Relaxed structures from a DFT study of SiI adsorbed on Si-terminated MnP-type RhSi(011) (axes b < a < c)

They can include metastable forms and reference structures, such as a clean host or a free molecule. Learned potentials proposed many of the starting structures, and made any amorphous part.

A slab (IRh48Si49), relaxed in rev-vdW-DF2 with the first 48 atoms held:
98
Lattice="13.2151 0 0 -5.5688 11.9845 0 0 0 22.5" pbc="T T F"
Si 12.645 1.027 6
Si 5.431 1.414 6
Si 7.949 4.023 6
Si 0.735 4.41 6
Si 3.253 7.019 6
Si 9.255 7.406 6
Si -1.443 10.016 6
Si 4.559 10.403 6
Rh 10.353 0.718 6.726
Rh 1.421 2.201 6.726
Rh 5.657 3.714 6.726
Rh 9.94 5.197 6.726
Rh 0.961 6.71 6.726
Rh 5.244 8.194 6.726
Rh -3.735 9.707 6.726
Rh 0.548 11.19 6.726
Rh 3.475 0.243 6.992
Rh 7.711 1.756 6.992
Rh -1.221 3.239 6.992
Rh 3.015 4.752 6.992
Rh 7.298 6.235 6.992
Rh -1.681 7.748 6.992
Rh 2.602 9.231 6.992
Rh 6.838 10.744 6.992
Si 3.701 2.543 7.718
Si 9.702 2.93 7.718
Si -0.995 5.539 7.718
Si 5.006 5.926 7.718
Si 7.524 8.535 7.718
Si 0.31 8.922 7.718
Si 2.828 11.531 7.718
Si -4.386 11.918 7.718
Si 0.161 2.173 8.795
Si 6.162 2.559 8.795
Si 8.68 5.169 8.795
Si 1.466 5.556 8.795
Si 3.984 8.165 8.795
Si -3.23 8.552 8.795
Si -0.712 11.161 8.795
Si 5.289 11.548 8.795
Rh 6.848 0.35 9.521
Rh 11.084 1.863 9.521
Rh 2.152 3.346 9.521
Rh 6.388 4.859 9.521
Rh -2.544 6.343 9.521
Rh 1.692 7.856 9.521
Rh 5.975 9.339 9.521
Rh -3.004 10.852 9.521
Rh 4.218 1.396 9.738
Rh 8.452 2.923 9.736
Rh 3.748 5.918 9.739
Rh 8.045 7.391 9.736
Rh -0.947 8.913 9.739
Rh -0.478 4.389 9.765
Rh 3.365 10.412 9.769
Rh 7.574 11.88 9.752
Si 9.118 0.72 10.507
Si 1.918 1.09 10.504
Si 4.431 3.705 10.484
Si 10.448 4.086 10.511
Si -0.27 6.708 10.491
Si 5.756 7.083 10.485
Si 8.256 9.678 10.499
Si 1.064 10.074 10.492
Si 11.737 0.823 11.48
Si 5.625 0.475 11.663
Si 0.922 3.457 11.681
Si 7.032 3.797 11.67
Si 9.454 6.487 11.667
Si 2.326 6.806 11.665
Si 4.784 9.475 11.666
Si -2.364 9.798 11.651
Rh 3.298 0.206 12.27
Rh 7.739 1.577 12.288
Rh 3.016 4.581 12.274
Rh 7.157 6.179 12.272
Rh -1.675 7.599 12.292
Rh 2.469 9.187 12.293
Rh -1.366 3.128 12.356
Rh 5.024 2.647 12.504
Rh 9.258 4.183 12.529
Rh 0.324 5.648 12.507
Rh 4.552 7.173 12.505
Rh 8.826 8.674 12.542
Rh -0.145 10.178 12.515
Rh 6.803 10.634 12.488
Rh 4.226 11.656 12.603
Rh 0.668 1.154 12.688
Si 5.252 4.957 13.03
Si 0.564 7.961 13.042
Si 2.714 2.368 13.084
Si -1.973 5.364 13.063
Si 6.534 8.329 13.107
Si -4.081 10.938 13.081
Si 1.86 11.348 13.069
Si 9.917 1.997 13.156
Si 11.831 0.498 13.964
I 11.811 0.404 16.458

A slab (IRh48Si49), relaxed in rev-vdW-DF2 with the first 48 atoms held:
98
Lattice="13.2151 0 0 -5.5688 11.9845 0 0 0 22.5" pbc="T T F"
Si 12.645 1.027 6
Si 5.431 1.414 6
Si 7.949 4.023 6
Si 0.735 4.41 6
Si 3.253 7.019 6
Si 9.255 7.406 6
Si -1.443 10.016 6
Si 4.559 10.403 6
Rh 10.353 0.718 6.726
Rh 1.421 2.201 6.726
Rh 5.657 3.714 6.726
Rh 9.94 5.197 6.726
Rh 0.961 6.71 6.726
Rh 5.244 8.194 6.726
Rh -3.735 9.707 6.726
Rh 0.548 11.19 6.726
Rh 3.475 0.243 6.992
Rh 7.711 1.756 6.992
Rh -1.221 3.239 6.992
Rh 3.015 4.752 6.992
Rh 7.298 6.235 6.992
Rh -1.681 7.748 6.992
Rh 2.602 9.231 6.992
Rh 6.838 10.744 6.992
Si 3.701 2.543 7.718
Si 9.702 2.93 7.718
Si -0.995 5.539 7.718
Si 5.006 5.926 7.718
Si 7.524 8.535 7.718
Si 0.31 8.922 7.718
Si 2.828 11.531 7.718
Si -4.386 11.918 7.718
Si 0.161 2.173 8.795
Si 6.162 2.559 8.795
Si 8.68 5.169 8.795
Si 1.466 5.556 8.795
Si 3.984 8.165 8.795
Si -3.23 8.552 8.795
Si -0.712 11.161 8.795
Si 5.289 11.548 8.795
Rh 6.848 0.35 9.521
Rh 11.084 1.863 9.521
Rh 2.152 3.346 9.521
Rh 6.388 4.859 9.521
Rh -2.544 6.343 9.521
Rh 1.692 7.856 9.521
Rh 5.975 9.339 9.521
Rh -3.004 10.852 9.521
Rh 4.22 1.395 9.735
Rh 8.451 2.924 9.737
Rh -0.475 4.388 9.746
Rh 3.747 5.918 9.737
Rh 8.05 7.391 9.734
Rh -0.949 8.915 9.72
Rh 3.366 10.409 9.759
Rh 7.569 11.887 9.762
Si 9.117 0.722 10.511
Si 1.92 1.089 10.502
Si 4.431 3.704 10.483
Si 10.457 4.093 10.522
Si -0.275 6.706 10.479
Si 5.76 7.083 10.482
Si 8.248 9.682 10.501
Si 1.061 10.072 10.489
Si 11.728 0.835 11.506
Si -2.362 9.792 11.645
Si 5.63 0.473 11.665
Si 0.918 3.458 11.671
Si 7.031 3.788 11.672
Si 9.488 6.454 11.698
Si 2.317 6.803 11.676
Si 4.782 9.469 11.662
Rh -1.665 7.601 12.238
Rh 3.304 0.202 12.269
Rh 7.743 1.569 12.297
Rh -1.372 3.162 12.31
Rh 3.015 4.578 12.265
Rh 7.158 6.175 12.257
Rh 2.462 9.178 12.278
Rh 5.024 2.646 12.505
Rh 9.246 4.176 12.507
Rh 0.312 5.635 12.475
Rh 4.552 7.169 12.498
Rh 8.828 8.66 12.527
Rh -0.145 10.176 12.511
Rh 6.809 10.623 12.481
Rh 4.213 11.641 12.567
Rh 0.679 1.163 12.652
Si 5.255 4.958 13.025
Si 2.717 2.365 13.078
Si 0.542 7.944 13.053
Si 6.539 8.324 13.103
Si -4.082 10.931 13.059
Si 1.859 11.338 13.064
Si 9.921 2.012 13.189
Si -1.97 5.364 13.264
Si 11.801 0.553 13.964
I -2.384 5.563 15.724

A slab (IRh48Si49), relaxed in rev-vdW-DF2 with the first 48 atoms held:
98
Lattice="13.2151 0 0 -5.5688 11.9845 0 0 0 22.5" pbc="T T F"
Si 12.645 1.027 6
Si 5.431 1.414 6
Si 7.949 4.023 6
Si 0.735 4.41 6
Si 3.253 7.019 6
Si 9.255 7.406 6
Si -1.443 10.016 6
Si 4.559 10.403 6
Rh 10.353 0.718 6.726
Rh 1.421 2.201 6.726
Rh 5.657 3.714 6.726
Rh 9.94 5.197 6.726
Rh 0.961 6.71 6.726
Rh 5.244 8.194 6.726
Rh -3.735 9.707 6.726
Rh 0.548 11.19 6.726
Rh 3.475 0.243 6.992
Rh 7.711 1.756 6.992
Rh -1.221 3.239 6.992
Rh 3.015 4.752 6.992
Rh 7.298 6.235 6.992
Rh -1.681 7.748 6.992
Rh 2.602 9.231 6.992
Rh 6.838 10.744 6.992
Si 3.701 2.543 7.718
Si 9.702 2.93 7.718
Si -0.995 5.539 7.718
Si 5.006 5.926 7.718
Si 7.524 8.535 7.718
Si 0.31 8.922 7.718
Si 2.828 11.531 7.718
Si -4.386 11.918 7.718
Si 0.161 2.173 8.795
Si 6.162 2.559 8.795
Si 8.68 5.169 8.795
Si 1.466 5.556 8.795
Si 3.984 8.165 8.795
Si -3.23 8.552 8.795
Si -0.712 11.161 8.795
Si 5.289 11.548 8.795
Rh 6.848 0.35 9.521
Rh 11.084 1.863 9.521
Rh 2.152 3.346 9.521
Rh 6.388 4.859 9.521
Rh -2.544 6.343 9.521
Rh 1.692 7.856 9.521
Rh 5.975 9.339 9.521
Rh -3.004 10.852 9.521
Rh 4.224 1.397 9.738
Rh 8.449 2.925 9.735
Rh 3.751 5.923 9.746
Rh 8.041 7.386 9.732
Rh -0.947 8.914 9.739
Rh -0.486 4.385 9.761
Rh 3.355 10.404 9.76
Rh 7.579 11.909 9.805
Si 9.112 0.723 10.468
Si 1.942 1.093 10.493
Si 4.431 3.709 10.486
Si 10.443 4.086 10.513
Si -0.271 6.711 10.489
Si 5.759 7.078 10.481
Si 8.264 9.684 10.472
Si 1.061 10.067 10.501
Si 11.683 0.81 11.595
Si 0.939 3.5 11.638
Si 4.756 9.466 11.644
Si 5.615 0.467 11.657
Si 7.024 3.795 11.662
Si 9.444 6.497 11.659
Si 2.313 6.815 11.67
Si -2.387 9.804 11.65
Rh 3.313 0.19 12.281
Rh 7.716 1.565 12.271
Rh 3.018 4.591 12.287
Rh 7.155 6.169 12.273
Rh -1.688 7.609 12.282
Rh 2.462 9.188 12.317
Rh -1.343 3.175 12.366
Rh 0.68 1.167 12.544
Rh 5.027 2.649 12.505
Rh 9.252 4.192 12.535
Rh 0.313 5.665 12.512
Rh 4.544 7.161 12.495
Rh 8.805 8.682 12.518
Rh -0.162 10.165 12.518
Rh 6.767 10.617 12.521
Rh 4.164 11.637 12.652
Si 9.885 1.999 13.03
Si 2.731 2.361 13.027
Si 5.254 4.952 13.042
Si -2 5.401 13.074
Si 0.556 7.96 13.054
Si 6.525 8.302 13.077
Si -4.101 10.953 13.081
Si 1.812 11.34 13.086
Si 5.649 11.337 14.46
I -0.65 1.951 14.918

A slab (IRh48Si49), relaxed in rev-vdW-DF2 with the first 48 atoms held:
98
Lattice="13.2151 0 0 -5.5688 11.9845 0 0 0 22.5" pbc="T T F"
Si 12.645 1.027 6
Si 5.431 1.414 6
Si 7.949 4.023 6
Si 0.735 4.41 6
Si 3.253 7.019 6
Si 9.255 7.406 6
Si -1.443 10.016 6
Si 4.559 10.403 6
Rh 10.353 0.718 6.726
Rh 1.421 2.201 6.726
Rh 5.657 3.714 6.726
Rh 9.94 5.197 6.726
Rh 0.961 6.71 6.726
Rh 5.244 8.194 6.726
Rh -3.735 9.707 6.726
Rh 0.548 11.19 6.726
Rh 3.475 0.243 6.992
Rh 7.711 1.756 6.992
Rh -1.221 3.239 6.992
Rh 3.015 4.752 6.992
Rh 7.298 6.235 6.992
Rh -1.681 7.748 6.992
Rh 2.602 9.231 6.992
Rh 6.838 10.744 6.992
Si 3.701 2.543 7.718
Si 9.702 2.93 7.718
Si -0.995 5.539 7.718
Si 5.006 5.926 7.718
Si 7.524 8.535 7.718
Si 0.31 8.922 7.718
Si 2.828 11.531 7.718
Si -4.386 11.918 7.718
Si 0.161 2.173 8.795
Si 6.162 2.559 8.795
Si 8.68 5.169 8.795
Si 1.466 5.556 8.795
Si 3.984 8.165 8.795
Si -3.23 8.552 8.795
Si -0.712 11.161 8.795
Si 5.289 11.548 8.795
Rh 6.848 0.35 9.521
Rh 11.084 1.863 9.521
Rh 2.152 3.346 9.521
Rh 6.388 4.859 9.521
Rh -2.544 6.343 9.521
Rh 1.692 7.856 9.521
Rh 5.975 9.339 9.521
Rh -3.004 10.852 9.521
Rh 4.23 1.406 9.741
Rh -0.475 4.394 9.735
Rh 3.74 5.91 9.728
Rh 8.045 7.388 9.715
Rh -0.95 8.911 9.74
Rh 3.353 10.388 9.738
Rh 7.566 11.908 9.735
Rh 8.45 2.927 9.752
Si 9.116 0.708 10.504
Si 1.928 1.087 10.482
Si 4.41 3.724 10.499
Si 10.44 4.091 10.494
Si -0.264 6.698 10.491
Si 5.731 7.087 10.461
Si 8.247 9.697 10.477
Si 1.062 10.069 10.483
Si 6.965 3.765 11.602
Si 9.479 6.452 11.626
Si 5.626 0.445 11.659
Si 11.697 0.792 11.668
Si 0.92 3.469 11.672
Si 2.337 6.768 11.678
Si 4.75 9.424 11.675
Si -2.375 9.785 11.668
Rh 7.208 6.136 12.173
Rh 3.311 0.169 12.263
Rh 7.707 1.575 12.308
Rh -1.421 3.188 12.254
Rh 3.025 4.56 12.307
Rh -1.681 7.568 12.28
Rh 2.458 9.147 12.26
Rh 6.833 10.553 12.266
Rh 0.704 1.172 12.497
Rh 5.018 2.613 12.459
Rh 0.312 5.635 12.512
Rh 4.577 7.092 12.503
Rh 8.842 8.622 12.482
Rh -0.147 10.145 12.503
Rh 4.145 11.622 12.518
Rh 9.169 4.162 12.692
Si 0.557 7.936 13.04
Si 6.542 8.298 13.043
Si -4.156 10.936 13.032
Si 9.932 1.943 13.078
Si 2.71 2.339 13.057
Si -1.993 5.346 13.089
Si 1.841 11.322 13.065
Si 5.262 4.881 13.312
Si 7.466 4.903 14.245
I 8.138 6.282 16.236

A slab (IRh48Si49), relaxed in rev-vdW-DF2 with the first 48 atoms held:
98
Lattice="13.2151 0 0 -5.5688 11.9845 0 0 0 22.5" pbc="T T F"
Si 12.645 1.027 6
Si 5.431 1.414 6
Si 7.949 4.023 6
Si 0.735 4.41 6
Si 3.253 7.019 6
Si 9.255 7.406 6
Si -1.443 10.016 6
Si 4.559 10.403 6
Rh 10.353 0.718 6.726
Rh 1.421 2.201 6.726
Rh 5.657 3.714 6.726
Rh 9.94 5.197 6.726
Rh 0.961 6.71 6.726
Rh 5.244 8.194 6.726
Rh -3.735 9.707 6.726
Rh 0.548 11.19 6.726
Rh 3.475 0.243 6.992
Rh 7.711 1.756 6.992
Rh -1.221 3.239 6.992
Rh 3.015 4.752 6.992
Rh 7.298 6.235 6.992
Rh -1.681 7.748 6.992
Rh 2.602 9.231 6.992
Rh 6.838 10.744 6.992
Si 3.701 2.543 7.718
Si 9.702 2.93 7.718
Si -0.995 5.539 7.718
Si 5.006 5.926 7.718
Si 7.524 8.535 7.718
Si 0.31 8.922 7.718
Si 2.828 11.531 7.718
Si -4.386 11.918 7.718
Si 0.161 2.173 8.795
Si 6.162 2.559 8.795
Si 8.68 5.169 8.795
Si 1.466 5.556 8.795
Si 3.984 8.165 8.795
Si -3.23 8.552 8.795
Si -0.712 11.161 8.795
Si 5.289 11.548 8.795
Rh 6.848 0.35 9.521
Rh 11.084 1.863 9.521
Rh 2.152 3.346 9.521
Rh 6.388 4.859 9.521
Rh -2.544 6.343 9.521
Rh 1.692 7.856 9.521
Rh 5.975 9.339 9.521
Rh -3.004 10.852 9.521
Rh -0.478 4.392 9.738
Rh 3.756 5.919 9.737
Rh -0.947 8.914 9.739
Rh 3.349 10.386 9.735
Rh 7.572 11.909 9.739
Rh 4.237 1.423 9.768
Rh 8.447 2.892 9.752
Rh 8.041 7.385 9.767
Si 9.13 0.689 10.499
Si 1.936 1.085 10.492
Si 4.422 3.714 10.507
Si 10.438 4.086 10.504
Si -0.266 6.702 10.484
Si 5.753 7.082 10.511
Si 8.249 9.704 10.492
Si 1.06 10.08 10.485
Si 7.047 3.823 11.479
Si 5.658 0.489 11.666
Si 11.725 0.81 11.651
Si 0.929 3.472 11.663
Si 9.441 6.453 11.683
Si 2.335 6.795 11.67
Si 4.76 9.486 11.666
Si -2.37 9.803 11.665
Rh 3.344 0.202 12.293
Rh -1.397 3.203 12.271
Rh 3.043 4.574 12.289
Rh -1.68 7.578 12.274
Rh 2.462 9.176 12.273
Rh 6.845 10.597 12.294
Rh 7.153 6.123 12.365
Rh 0.729 1.191 12.516
Rh 7.677 1.645 12.48
Rh 0.329 5.644 12.504
Rh 4.562 7.183 12.529
Rh 8.844 8.646 12.507
Rh -0.143 10.17 12.505
Rh 4.131 11.672 12.544
Rh 5.102 2.673 12.612
Rh 9.19 4.15 12.694
Si 0.556 7.955 13.031
Si -4.13 10.958 13.042
Si 10.011 1.949 13.084
Si 2.734 2.36 13.069
Si 5.217 4.998 13.145
Si -1.981 5.365 13.085
Si 6.548 8.362 13.063
Si 1.839 11.327 13.107
Si 7.144 3.489 13.956
I 7.057 3.419 16.447
